Relaxed crystal structures

Rb2TeSe4 (C2/m), relaxed in r2SCAN+rVV10:
{"group": "C2/m", "cell": {"a": 10.999, "b": 8.557, "c": 5.28, "beta": 116.21}, "sites": [["Rb", "4i", 0.3235, 0, 0.6664], ["Te", "2a", 0, 0, 0], ["Se", "8j", 0.0848, 0.2374, 0.7381]]}

CaY2Se4 (Cmmm), relaxed in r2SCAN+rVV10:
{"group": "Cmmm", "cell": {"a": 8.24, "b": 11.139, "c": 4.136}, "sites": [["Ca", "2a", 0, 0, 0], ["Y", "4f", 0.25, 0.25, 0.5], ["Se", "4i", 0, 0.2611, 0], ["Se", "4h", 0.2455, 0, 0.5]]}

CaY2Se4 (P2/m), relaxed in r2SCAN+rVV10:
{"group": "P2/m", "cell": {"a": 7.018, "b": 4.116, "c": 7.131, "beta": 108.1}, "sites": [["Y", "1a", 0, 0, 0], ["Y", "1e", 0.5, 0.5, 0], ["Ca", "1f", 0, 0.5, 0.5], ["Se", "2m", 0.7419, 0, 0.2437], ["Se", "2n", 0.242, 0.5, 0.2341]]}

CaLu2Se4 (P2/m), relaxed in r2SCAN+rVV10:
{"group": "P2/m", "cell": {"a": 6.863, "b": 4.031, "c": 7.109, "beta": 107.85}, "sites": [["Lu", "1a", 0, 0, 0], ["Lu", "1e", 0.5, 0.5, 0], ["Ca", "1f", 0, 0.5, 0.5], ["Se", "2m", 0.7393, 0, 0.2385], ["Se", "2n", 0.2421, 0.5, 0.2305]]}

Y2MgSe4 (P2/m), relaxed in r2SCAN+rVV10:
{"group": "P2/m", "cell": {"a": 6.938, "b": 4.059, "c": 6.711, "beta": 108.03}, "sites": [["Y", "1a", 0, 0, 0], ["Y", "1e", 0.5, 0.5, 0], ["Mg", "1f", 0, 0.5, 0.5], ["Se", "2m", 0.7471, 0, 0.2624], ["Se", "2n", 0.2416, 0.5, 0.2531]]}

CaSc2Se4 (P2/m), relaxed in r2SCAN+rVV10:
{"group": "P2/m", "cell": {"a": 6.645, "b": 3.92, "c": 7.064, "beta": 107.58}, "sites": [["Sc", "1a", 0, 0, 0], ["Sc", "1e", 0.5, 0.5, 0], ["Ca", "1f", 0, 0.5, 0.5], ["Se", "2m", 0.7363, 0, 0.2308], ["Se", "2n", 0.242, 0.5, 0.2231]]}

SrY2Se4 (P2/m), relaxed in r2SCAN+rVV10:
{"group": "P2/m", "cell": {"a": 7.036, "b": 4.165, "c": 7.493, "beta": 107.67}, "sites": [["Y", "1a", 0, 0, 0], ["Y", "1e", 0.5, 0.5, 0], ["Sr", "1f", 0, 0.5, 0.5], ["Se", "2m", 0.7371, 0, 0.2291], ["Se", "2n", 0.2392, 0.5, 0.2204]]}

Ba2HfSe4 (I4/mmm), relaxed in r2SCAN+rVV10:
{"group": "I4/mmm", "cell": {"a": 5.135, "c": 16.346}, "sites": [["Hf", "2a", 0, 0, 0], ["Ba", "4e", 0, 0, 0.3586], ["Se", "4c", 0, 0.5, 0], ["Se", "4e", 0, 0, 0.1643]]}

Lu2MgSe4 (P2/m), relaxed in r2SCAN+rVV10:
{"group": "P2/m", "cell": {"a": 6.79, "b": 3.972, "c": 6.685, "beta": 107.83}, "sites": [["Lu", "1a", 0, 0, 0], ["Lu", "1e", 0.5, 0.5, 0], ["Mg", "1f", 0, 0.5, 0.5], ["Se", "2m", 0.7448, 0, 0.2575], ["Se", "2n", 0.2422, 0.5, 0.2491]]}
